Relaxed structures from a DFT study of a free-standing (001) film of 6 cation layers cut from polar orthorhombic (Pca21) HfO2; polar axis c, at -1.5% biaxial strain, bare, faces named by its polarization as cut

They can include metastable forms, forms that only their symmetry keeps from distorting, and reference structures, such as a clean host or a free molecule. Many lattices were held, and may come from another functional. Learned potentials proposed many of the starting structures, and made any amorphous part.

A bulk crystal (HfO2), relaxed in r2SCAN+rVV10 with the lattice of the film's plane held:
{"group": "Pca2_1", "cell": {"a": 5.146, "b": 4.939, "c": 5.089}, "sites": [["Hf", "4a", 0.0336, 0.7308, 0.7558], ["O", "4a", 0.1287, 0.9241, 0.3893], ["O", "4a", 0.2392, 0.4553, 0.0059]]}

A film (12 Hf and 24 O atoms), relaxed in r2SCAN+rVV10:
36
Lattice="4.9395 0 0 0 5.1464 0 0 0 29.2" pbc="T T F"
O 2.856 3.796 7.024
O 0.267 1.225 7.224
Hf 1.669 5.08 7.962
Hf 4.017 2.55 8.14
O 0.404 3.882 8.878
O 2.576 1.389 9.075
O 2.826 3.995 9.596
O 0.024 1.54 9.899
Hf 1.388 2.892 10.569
Hf 3.668 0.309 10.844
O 4.893 3.86 11.701
O 2.313 1.559 11.824
O 2.453 4.176 12.048
O 4.668 1.201 12.498
Hf 3.546 2.747 13.251
Hf 1.066 5.032 13.261
O 1.701 3.19 14.153
O 4.329 4.386 14.315
O 1.859 0.755 14.885
O 4.171 1.951 15.048
Hf 3.535 0.107 15.939
Hf 1.077 2.393 15.95
O 2.197 3.939 16.703
O 4.922 0.963 17.153
O 4.783 3.581 17.378
O 2.422 1.281 17.498
Hf 1.197 4.831 18.357
Hf 3.857 2.248 18.632
O 2.493 3.598 19.301
O 0.354 1.144 19.605
O 0.104 3.75 20.126
O 2.871 1.257 20.322
Hf 1.545 2.587 21.06
Hf 4.135 0.057 21.238
O 2.735 3.912 21.977
O 0.384 1.341 22.176

A film (12 Hf and 24 O atoms), relaxed in r2SCAN+rVV10:
36
Lattice="4.9395 0 0 0 5.1464 0 0 0 29.4" pbc="T T F"
O 2.675 2.339 7.012
O 0.229 4.728 7.217
Hf 1.444 1.063 7.899
Hf 3.886 3.507 8.148
O 2.666 4.97 8.759
O 0.032 1.938 9.059
O 2.5 2.273 9.627
O 4.806 4.354 9.957
Hf 3.591 0.773 10.506
Hf 1.111 3.094 10.894
O 2.341 4.644 11.408
O 0.071 1.508 11.826
O 2.546 1.919 12.236
O 0.259 3.935 12.662
Hf 1.492 0.362 13.162
Hf 3.958 2.645 13.576
O 2.732 4.215 14.065
O 0.068 1.071 14.516
O 2.529 1.492 14.884
O 4.803 3.494 15.335
Hf 3.577 5.064 15.824
Hf 1.104 2.201 16.238
O 2.337 3.775 16.738
O 0.051 0.644 17.164
O 2.525 1.055 17.574
O 0.255 3.066 17.993
Hf 1.485 4.615 18.506
Hf 3.944 1.79 18.894
O 2.73 3.355 19.444
O 0.096 0.29 19.773
O 2.564 0.625 20.341
O 4.869 2.74 20.64
Hf 3.65 4.203 21.252
Hf 1.153 1.501 21.501
O 2.368 2.982 22.183
O 4.861 0.225 22.388
